Relaxed structures from a DFT study of CO2 adsorbed on bare Rh(111)

They can include metastable forms and reference structures, such as a clean host or a free molecule. Learned potentials proposed many of the starting structures, and made any amorphous part.

A slab (CO2Rh64), relaxed in r2SCAN+rVV10 with the first 32 atoms held:
67
Lattice="10.7142 0 0 -5.3571 9.2788 0 0 0 23" pbc="T T F"
Rh 0 1.546 5
Rh 2.679 1.546 5
Rh 5.357 1.546 5
Rh 8.036 1.546 5
Rh -1.339 3.866 5
Rh 1.339 3.866 5
Rh 4.018 3.866 5
Rh 6.696 3.866 5
Rh -2.679 6.186 5
Rh 0 6.186 5
Rh 2.679 6.186 5
Rh 5.357 6.186 5
Rh -4.018 8.506 5
Rh -1.339 8.506 5
Rh 1.339 8.506 5
Rh 4.018 8.506 5
Rh 1.339 0.773 7.187
Rh 4.018 0.773 7.187
Rh 6.696 0.773 7.187
Rh 9.375 0.773 7.187
Rh 0 3.093 7.187
Rh 2.679 3.093 7.187
Rh 5.357 3.093 7.187
Rh 8.036 3.093 7.187
Rh -1.339 5.413 7.187
Rh 1.339 5.413 7.187
Rh 4.018 5.413 7.187
Rh 6.696 5.413 7.187
Rh -2.679 7.732 7.187
Rh 0 7.732 7.187
Rh 2.679 7.732 7.187
Rh 5.357 7.732 7.187
Rh 2.674 0.003 9.337
Rh 5.352 0.003 9.337
Rh 8.031 0.003 9.337
Rh 10.71 0.002 9.335
Rh 1.334 2.323 9.339
Rh 4.013 2.322 9.337
Rh 6.692 2.322 9.337
Rh 9.37 2.323 9.339
Rh -0.004 4.641 9.343
Rh 2.674 4.642 9.337
Rh 5.353 4.642 9.336
Rh 8.031 4.643 9.336
Rh -1.344 6.962 9.336
Rh 1.335 6.962 9.336
Rh 4.013 6.962 9.337
Rh 6.692 6.962 9.337
Rh -0.007 1.546 11.488
Rh 2.672 1.549 11.491
Rh 8.027 1.549 11.491
Rh 5.35 1.55 11.491
Rh -1.353 3.87 11.498
Rh 1.338 3.87 11.498
Rh 4.013 3.87 11.49
Rh 6.687 3.87 11.49
Rh -2.686 6.192 11.49
Rh -0.007 6.195 11.489
Rh 2.672 6.192 11.49
Rh 5.35 6.19 11.491
Rh -4.026 8.51 11.491
Rh -1.346 8.509 11.491
Rh 1.332 8.51 11.492
Rh 4.011 8.51 11.491
O -1.162 3.871 14.537
C 0 3.872 14.521
O 1.162 3.873 14.516

A slab (CO2Rh64), relaxed in rev-vdW-DF2 with the first 32 atoms held:
67
Lattice="10.7806 0 0 -5.3903 9.3363 0 0 0 23.1426" pbc="T T F"
Rh 0 1.556 5.031
Rh 2.696 1.556 5.031
Rh 5.39 1.556 5.031
Rh 8.086 1.556 5.031
Rh -1.347 3.89 5.031
Rh 1.347 3.89 5.031
Rh 4.043 3.89 5.031
Rh 6.737 3.89 5.031
Rh -2.696 6.224 5.031
Rh 0 6.224 5.031
Rh 2.696 6.224 5.031
Rh 5.39 6.224 5.031
Rh -4.043 8.559 5.031
Rh -1.347 8.559 5.031
Rh 1.347 8.559 5.031
Rh 4.043 8.559 5.031
Rh 1.347 0.778 7.232
Rh 4.043 0.778 7.232
Rh 6.737 0.778 7.232
Rh 9.433 0.778 7.232
Rh 0 3.112 7.232
Rh 2.696 3.112 7.232
Rh 5.39 3.112 7.232
Rh 8.086 3.112 7.232
Rh -1.347 5.447 7.232
Rh 1.347 5.447 7.232
Rh 4.043 5.447 7.232
Rh 6.738 5.447 7.232
Rh -2.696 7.78 7.232
Rh 0 7.78 7.232
Rh 2.696 7.78 7.232
Rh 5.39 7.78 7.232
Rh 0 0.007 9.394
Rh 2.693 0.003 9.397
Rh 5.385 0.001 9.395
Rh 8.079 0.001 9.394
Rh -1.349 2.34 9.393
Rh 1.343 2.333 9.384
Rh 4.035 2.341 9.396
Rh 6.732 2.338 9.394
Rh -2.694 4.672 9.393
Rh 0.008 4.662 9.416
Rh 2.682 4.668 9.402
Rh 5.383 4.673 9.395
Rh -4.04 7.006 9.391
Rh -1.336 6.994 9.426
Rh 1.333 6.997 9.412
Rh 4.033 7.004 9.393
Rh 2.723 6.251 11.55
Rh -0.012 1.56 11.556
Rh 2.683 1.575 11.559
Rh 5.384 1.565 11.56
Rh 8.075 1.558 11.56
Rh -1.389 3.879 11.556
Rh 4.044 3.896 11.565
Rh 6.724 3.895 11.559
Rh -2.72 6.234 11.559
Rh -0.011 6.243 11.624
Rh 5.388 6.234 11.557
Rh -4.05 8.568 11.56
Rh -1.363 8.586 11.56
Rh 1.346 8.58 11.559
Rh 4.043 8.57 11.559
Rh 1.338 3.905 11.683
C 0.903 4.62 13.57
O 0.261 5.725 13.624
O 1.341 3.861 14.406

A slab (CO2Rh64), relaxed in vdW-DF2 with the first 32 atoms held:
67
Lattice="11.1738 0 0 -5.5869 9.6768 0 0 0 23.9867" pbc="T T F"
Rh 0 1.612 5.214
Rh 2.794 1.612 5.214
Rh 5.587 1.612 5.214
Rh 8.381 1.612 5.214
Rh -1.396 4.032 5.214
Rh 1.396 4.032 5.214
Rh 4.19 4.032 5.214
Rh 6.983 4.032 5.214
Rh -2.794 6.451 5.214
Rh 0 6.451 5.214
Rh 2.794 6.451 5.214
Rh 5.587 6.451 5.214
Rh -4.19 8.871 5.214
Rh -1.396 8.871 5.214
Rh 1.396 8.871 5.214
Rh 4.19 8.871 5.214
Rh 1.396 0.806 7.495
Rh 4.19 0.806 7.495
Rh 6.983 0.806 7.495
Rh 9.777 0.806 7.495
Rh 0 3.226 7.495
Rh 2.794 3.226 7.495
Rh 5.587 3.226 7.495
Rh 8.381 3.226 7.495
Rh -1.396 5.645 7.495
Rh 1.396 5.645 7.495
Rh 4.19 5.645 7.495
Rh 6.983 5.645 7.495
Rh -2.794 8.064 7.495
Rh 0 8.064 7.495
Rh 2.794 8.064 7.495
Rh 5.587 8.064 7.495
Rh 0.001 0.008 9.732
Rh 2.792 0.003 9.735
Rh 5.582 0.001 9.733
Rh 8.373 0.001 9.732
Rh -1.398 2.425 9.73
Rh 1.391 2.42 9.722
Rh 4.18 2.426 9.734
Rh 6.976 2.424 9.731
Rh -2.792 4.843 9.73
Rh 2.777 4.838 9.742
Rh 5.577 4.844 9.733
Rh -4.184 7.262 9.728
Rh 4.18 7.26 9.729
Rh 0.011 4.828 9.761
Rh -1.377 7.246 9.776
Rh 1.381 7.25 9.751
Rh -0.013 1.619 11.973
Rh 2.778 1.641 11.981
Rh 5.578 1.623 11.979
Rh 8.367 1.614 11.979
Rh -1.452 4.013 11.968
Rh 4.19 4.04 11.984
Rh 6.965 4.038 11.978
Rh -2.823 6.462 11.978
Rh 2.83 6.486 11.961
Rh 5.585 6.463 11.976
Rh -4.198 8.884 11.978
Rh -1.416 8.905 11.982
Rh 1.395 8.897 11.977
Rh 4.193 8.885 11.979
Rh 1.383 4.05 12.144
Rh -0.019 6.476 12.059
C 0.938 4.794 14.097
O 0.31 5.905 14.121
O 1.368 4.024 14.931
